Relaxed structures from a DFT study of these cases:
- S on Mo's site in Mo (Im-3m)
- interstitial S in Mo (Im-3m)

They can include metastable forms and reference structures, such as a clean host or a free molecule. Learned potentials proposed many of the starting structures, and made any amorphous part.

A periodic cell (216 Mo and 1 S atoms), relaxed in r2SCAN:
217
Lattice="-9.4532 9.4532 9.4532 9.4532 -9.4532 9.4532 9.4532 9.4532 -9.4532" pbc="T T T"
Mo 11.029 7.826 -7.826
Mo 9.443 6.286 -6.286
Mo 12.614 6.286 -6.286
Mo 9.412 9.453 -6.283
Mo 7.877 4.723 -4.723
Mo 11.029 4.726 -4.726
Mo 14.18 4.723 -4.723
Mo 4.718 7.877 -4.717
Mo 7.871 7.875 -4.711
Mo 4.718 11.029 -4.717
Mo 7.871 11.031 -4.711
Mo 6.322 3.168 -3.168
Mo 9.461 3.158 -3.158
Mo 12.597 3.158 -3.158
Mo 15.735 3.168 -3.168
Mo 3.15 6.304 -3.147
Mo 6.302 6.307 -3.146
Mo 9.454 6.306 -3.149
Mo 3.148 9.453 -3.144
Mo 6.298 9.453 -3.146
Mo 3.15 12.602 -3.147
Mo 6.302 12.6 -3.146
Mo 4.803 1.633 -1.633
Mo 7.909 1.586 -1.586
Mo 11.029 1.58 -1.58
Mo 14.149 1.586 -1.586
Mo 17.255 1.633 -1.633
Mo 1.576 4.728 -1.572
Mo 4.733 4.742 -1.578
Mo 7.886 4.736 -1.576
Mo 11.029 4.733 -1.577
Mo 1.576 7.877 -1.573
Mo 4.726 7.881 -1.572
Mo 7.878 7.881 -1.572
Mo 1.576 11.029 -1.573
Mo 4.726 11.025 -1.572
Mo 7.878 11.025 -1.572
Mo 1.576 14.178 -1.572
Mo 4.733 14.164 -1.578
S 1.576 0 0
Mo 3.718 0 0
Mo 6.448 0 0
Mo 9.484 0 0
Mo 12.574 0 0
Mo 15.609 0 0
Mo 18.34 0 0
Mo 3.192 3.17 0
Mo 6.337 3.167 0
Mo 9.465 3.159 0
Mo 12.592 3.159 0
Mo 15.72 3.167 0
Mo 0 6.3 0
Mo 3.151 6.3 0
Mo 6.306 6.307 0
Mo 9.456 6.309 0
Mo 0.001 9.453 0
Mo 3.15 9.453 0
Mo 6.302 9.453 0
Mo 0 12.606 0
Mo 3.151 12.606 0
Mo 4.803 -1.633 1.633
Mo 7.909 -1.586 1.586
Mo 11.029 -1.58 1.58
Mo 14.149 -1.586 1.586
Mo 17.255 -1.633 1.633
Mo 1.576 1.627 1.627
Mo 4.803 1.633 1.633
Mo 7.909 1.586 1.586
Mo 11.029 1.58 1.58
Mo 14.149 1.586 1.586
Mo 17.255 1.633 1.633
Mo 1.576 4.728 1.572
Mo 4.733 4.742 1.578
Mo 7.886 4.736 1.576
Mo 11.029 4.733 1.577
Mo 1.576 7.877 1.573
Mo 4.726 7.881 1.572
Mo 7.878 7.881 1.572
Mo 1.576 11.029 1.573
Mo 4.726 11.025 1.572
Mo 7.878 11.025 1.572
Mo 1.576 14.178 1.572
Mo 4.733 14.164 1.578
Mo 0.001 6.304 3.147
Mo 3.15 6.304 3.147
Mo 6.302 6.307 3.146
Mo 9.454 6.306 3.149
Mo -3.147 9.453 3.146
Mo 0.003 9.453 3.144
Mo 3.148 9.453 3.144
Mo 6.298 9.453 3.146
Mo 0.001 12.602 3.147
Mo 3.15 12.602 3.147
Mo 6.302 12.6 3.146
Mo 6.322 -3.168 3.168
Mo 9.461 -3.158 3.158
Mo 12.597 -3.158 3.158
Mo 15.735 -3.168 3.168
Mo 3.192 0 3.17
Mo 6.337 0 3.167
Mo 9.465 0 3.159
Mo 12.592 0 3.159
Mo 15.72 0 3.167
Mo -0.01 3.167 3.167
Mo 3.161 3.167 3.167
Mo 6.322 3.168 3.168
Mo 9.461 3.158 3.158
Mo 12.597 3.158 3.158
Mo 15.735 3.168 3.168
Mo 7.877 -4.723 4.723
Mo 11.029 -4.726 4.726
Mo 14.18 -4.723 4.723
Mo 1.576 -1.572 4.728
Mo 4.733 -1.578 4.742
Mo 7.886 -1.576 4.736
Mo 11.029 -1.577 4.733
Mo 1.576 1.572 4.728
Mo 4.733 1.578 4.742
Mo 7.886 1.576 4.736
Mo 11.029 1.577 4.733
Mo -1.576 4.731 4.731
Mo 1.576 4.727 4.727
Mo 4.727 4.731 4.731
Mo 7.877 4.723 4.723
Mo 11.029 4.726 4.726
Mo 14.18 4.723 4.723
Mo -1.567 7.877 4.717
Mo 1.576 7.877 4.72
Mo 4.718 7.877 4.717
Mo 7.871 7.875 4.711
Mo -1.567 11.029 4.717
Mo 1.576 11.03 4.72
Mo 4.718 11.029 4.717
Mo 7.871 11.031 4.711
Mo 9.443 -6.286 6.286
Mo 12.614 -6.286 6.286
Mo 3.15 -3.147 6.304
Mo 6.302 -3.146 6.307
Mo 9.454 -3.149 6.306
Mo 0 0 6.3
Mo 3.151 0 6.3
Mo 6.306 0 6.307
Mo 9.456 0 6.309
Mo 0.001 3.147 6.304
Mo 3.15 3.147 6.304
Mo 6.302 3.146 6.307
Mo 9.454 3.149 6.306
Mo -3.131 6.285 6.285
Mo 0.008 6.296 6.296
Mo 3.143 6.296 6.296
Mo 6.282 6.285 6.285
Mo 9.443 6.286 6.286
Mo 12.614 6.286 6.286
Mo -6.261 9.453 6.283
Mo -3.116 9.453 6.287
Mo 0.012 9.453 6.294
Mo 3.139 9.453 6.294
Mo 6.267 9.453 6.287
Mo 9.412 9.453 6.283
Mo 11.029 -7.826 7.826
Mo -4.651 7.82 7.82
Mo 7.802 7.82 7.82
Mo 11.029 7.826 7.826
Mo 4.718 -4.717 7.877
Mo 7.871 -4.711 7.875
Mo 1.576 -1.573 7.877
Mo 4.726 -1.572 7.881
Mo 7.878 -1.572 7.881
Mo 1.576 1.573 7.877
Mo 4.726 1.572 7.881
Mo 7.878 1.572 7.881
Mo -1.567 4.717 7.877
Mo 1.576 4.72 7.877
Mo 4.718 4.717 7.877
Mo 7.871 4.711 7.875
Mo -1.544 7.867 7.867
Mo 1.576 7.874 7.874
Mo 4.695 7.867 7.867
Mo 9.412 -6.283 9.453
Mo 3.148 -3.144 9.453
Mo 6.298 -3.146 9.453
Mo 0.001 0 9.453
Mo 3.15 0 9.453
Mo 6.302 0 9.453
Mo -3.147 3.146 9.453
Mo 0.003 3.144 9.453
Mo 3.148 3.144 9.453
Mo 6.298 3.146 9.453
Mo -6.261 6.283 9.453
Mo -3.116 6.287 9.453
Mo 0.012 6.294 9.453
Mo 3.139 6.294 9.453
Mo 6.267 6.287 9.453
Mo 9.412 6.283 9.453
Mo 4.718 -4.717 11.029
Mo 7.871 -4.711 11.031
Mo 1.576 -1.573 11.029
Mo 4.726 -1.572 11.025
Mo 7.878 -1.572 11.025
Mo 1.576 1.573 11.029
Mo 4.726 1.572 11.025
Mo 7.878 1.572 11.025
Mo -1.567 4.717 11.029
Mo 1.576 4.72 11.03
Mo 4.718 4.717 11.029
Mo 7.871 4.711 11.031
Mo 3.15 -3.147 12.602
Mo 6.302 -3.146 12.6
Mo 0 0 12.606
Mo 3.151 0 12.606
Mo 0.001 3.147 12.602
Mo 3.15 3.147 12.602
Mo 6.302 3.146 12.6
Mo 1.576 -1.572 14.178
Mo 4.733 -1.578 14.164
Mo 1.576 1.572 14.178
Mo 4.733 1.578 14.164

A periodic cell (215 Mo and 1 S atoms), relaxed in r2SCAN:
216
Lattice="-9.4532 9.4532 9.4532 9.4532 -9.4532 9.4532 9.4532 9.4532 -9.4532" pbc="T T T"
Mo 7.879 7.885 -7.879
Mo 6.313 6.314 -6.313
Mo 9.453 9.438 -6.271
Mo 6.307 9.454 -6.307
Mo 4.726 4.725 -4.726
Mo 7.88 4.729 -4.73
Mo 11.027 4.729 -4.73
Mo 4.729 7.878 -4.729
Mo 7.875 7.875 -4.721
Mo 4.729 11.025 -4.729
Mo 6.298 3.15 -3.15
Mo 9.453 3.151 -3.151
Mo 12.608 3.15 -3.15
Mo 3.151 6.299 -3.151
Mo 6.302 6.302 -3.157
Mo 9.453 6.301 -3.151
Mo 3.151 9.455 -3.151
Mo 6.301 9.453 -3.151
Mo 3.151 12.612 -3.151
Mo 3.149 3.149 -3.149
Mo 1.56 1.562 -1.56
Mo 4.723 1.578 -1.578
Mo 7.874 1.575 -1.575
Mo 11.032 1.575 -1.575
Mo 14.183 1.578 -1.578
Mo 1.579 4.726 -1.579
Mo 4.725 4.725 -1.574
Mo 7.877 4.726 -1.576
Mo 11.03 4.726 -1.576
Mo 1.575 7.875 -1.575
Mo 4.727 7.877 -1.576
Mo 7.878 7.878 -1.577
Mo 1.575 11.031 -1.575
Mo 4.726 11.03 -1.576
Mo 1.576 14.179 -1.576
Mo 6.294 0.001 0
Mo 9.453 0 0
Mo 12.612 0.001 0
S 0 0.223 0
Mo 3.148 3.145 0
Mo 15.758 3.145 0
Mo 0 3.197 0
Mo 6.302 3.153 0
Mo 9.453 3.151 0
Mo 12.605 3.153 0
Mo 0 6.297 0
Mo 3.152 6.3 0
Mo 6.302 6.302 0
Mo 9.453 6.302 0
Mo 0 9.456 0
Mo 3.151 9.453 0
Mo 6.302 9.454 0
Mo 0 12.617 0
Mo 3.152 12.604 0
Mo 0 15.747 0
Mo 3.145 15.758 0
Mo 1.574 -1.568 1.574
Mo 4.732 -1.578 1.578
Mo 7.876 -1.575 1.575
Mo 11.03 -1.575 1.575
Mo 14.174 -1.578 1.578
Mo -1.56 1.562 1.56
Mo 1.56 1.562 1.56
Mo 4.723 1.578 1.578
Mo 7.874 1.575 1.575
Mo 11.032 1.575 1.575
Mo 14.183 1.578 1.578
Mo -1.579 4.726 1.579
Mo 1.579 4.726 1.579
Mo 4.725 4.725 1.574
Mo 7.877 4.726 1.576
Mo 11.03 4.726 1.576
Mo -1.575 7.875 1.575
Mo 1.575 7.875 1.575
Mo 4.727 7.877 1.576
Mo 7.878 7.878 1.577
Mo -1.575 11.031 1.575
Mo 1.575 11.031 1.575
Mo 4.726 11.03 1.576
Mo -1.576 14.179 1.576
Mo 1.576 14.179 1.576
Mo 3.14 -3.139 3.14
Mo 3.146 0.001 3.146
Mo -3.149 3.149 3.149
Mo 0 3.145 3.148
Mo 3.149 3.149 3.149
Mo 0 15.758 3.145
Mo 6.296 -3.152 3.152
Mo 9.453 -3.151 3.151
Mo 12.61 -3.152 3.152
Mo 6.302 0 3.152
Mo 9.453 0.001 3.151
Mo 12.605 0 3.152
Mo 6.298 3.15 3.15
Mo 9.453 3.151 3.151
Mo 12.608 3.15 3.15
Mo -3.151 6.299 3.151
Mo 0 6.3 3.152
Mo 3.151 6.299 3.151
Mo 6.302 6.302 3.157
Mo 9.453 6.301 3.151
Mo -3.151 9.455 3.151
Mo 0 9.453 3.151
Mo 3.151 9.455 3.151
Mo 6.301 9.453 3.151
Mo -3.151 12.612 3.151
Mo 0 12.604 3.152
Mo 3.151 12.612 3.151
Mo 4.727 -4.728 4.727
Mo 7.879 -4.729 4.728
Mo 11.027 -4.729 4.728
Mo 1.578 -1.578 4.732
Mo 4.724 -1.575 4.724
Mo 7.877 -1.576 4.727
Mo 11.03 -1.576 4.727
Mo -1.578 1.578 4.723
Mo 1.578 1.578 4.723
Mo 4.724 1.572 4.724
Mo 7.877 1.577 4.727
Mo 11.029 1.577 4.727
Mo -4.726 4.725 4.726
Mo -1.574 4.725 4.725
Mo 1.574 4.725 4.725
Mo 4.726 4.725 4.726
Mo 7.88 4.729 4.73
Mo 11.027 4.729 4.73
Mo -4.729 7.878 4.729
Mo -1.576 7.877 4.727
Mo 1.576 7.877 4.727
Mo 4.729 7.878 4.729
Mo 7.875 7.875 4.721
Mo -4.729 11.025 4.729
Mo -1.576 11.03 4.726
Mo 1.576 11.03 4.726
Mo 4.729 11.025 4.729
Mo 6.304 -6.304 6.304
Mo 3.152 -3.152 6.296
Mo 6.302 -3.154 6.302
Mo 9.453 -3.153 6.301
Mo 0 0.001 6.294
Mo 3.152 0 6.302
Mo 6.302 0.002 6.302
Mo 9.453 -0.001 6.302
Mo -3.15 3.15 6.298
Mo 0 3.153 6.302
Mo 3.15 3.15 6.298
Mo 6.302 3.159 6.302
Mo 9.453 3.15 6.301
Mo -6.313 6.314 6.313
Mo -3.157 6.302 6.302
Mo 0 6.302 6.302
Mo 3.157 6.302 6.302
Mo 6.313 6.314 6.313
Mo 9.453 6.305 6.308
Mo 9.453 9.438 6.271
Mo -6.307 9.454 6.307
Mo -3.151 9.453 6.301
Mo 0 9.454 6.302
Mo 3.151 9.453 6.301
Mo 6.307 9.454 6.307
Mo 7.893 -7.891 7.893
Mo 4.728 -4.729 7.879
Mo 7.874 -4.727 7.874
Mo 1.575 -1.575 7.876
Mo 4.727 -1.576 7.877
Mo 7.878 -1.578 7.878
Mo -1.575 1.575 7.874
Mo 1.575 1.575 7.874
Mo 4.727 1.577 7.877
Mo 7.878 1.578 7.878
Mo -4.73 4.729 7.88
Mo -1.576 4.726 7.877
Mo 1.576 4.726 7.877
Mo 4.73 4.729 7.88
Mo 7.877 4.726 7.877
Mo -7.879 7.885 7.879
Mo -4.721 7.875 7.875
Mo -1.577 7.878 7.878
Mo 1.577 7.878 7.878
Mo 4.721 7.875 7.875
Mo 7.879 7.885 7.879
Mo 3.151 -3.151 9.453
Mo 6.301 -3.153 9.453
Mo 0 0 9.453
Mo 3.151 0.001 9.453
Mo 6.302 -0.001 9.453
Mo -3.151 3.151 9.453
Mo 0 3.151 9.453
Mo 3.151 3.151 9.453
Mo 6.301 3.15 9.453
Mo -3.151 6.301 9.453
Mo 0 6.302 9.453
Mo 3.151 6.301 9.453
Mo 6.308 6.305 9.453
Mo -6.271 9.438 9.453
Mo 6.271 9.438 9.453
Mo 4.728 -4.729 11.027
Mo 1.575 -1.575 11.03
Mo 4.727 -1.576 11.03
Mo -1.575 1.575 11.032
Mo 1.575 1.575 11.032
Mo 4.727 1.577 11.029
Mo -4.73 4.729 11.027
Mo -1.576 4.726 11.03
Mo 1.576 4.726 11.03
Mo 4.73 4.729 11.027
Mo 3.152 -3.152 12.61
Mo 0 0.001 12.612
Mo 3.152 0 12.605
Mo -3.15 3.15 12.608
Mo 0 3.153 12.605
Mo 3.15 3.15 12.608
Mo 1.578 -1.578 14.174
Mo -1.578 1.578 14.183
Mo 1.578 1.578 14.183
Mo 0 3.145 15.758
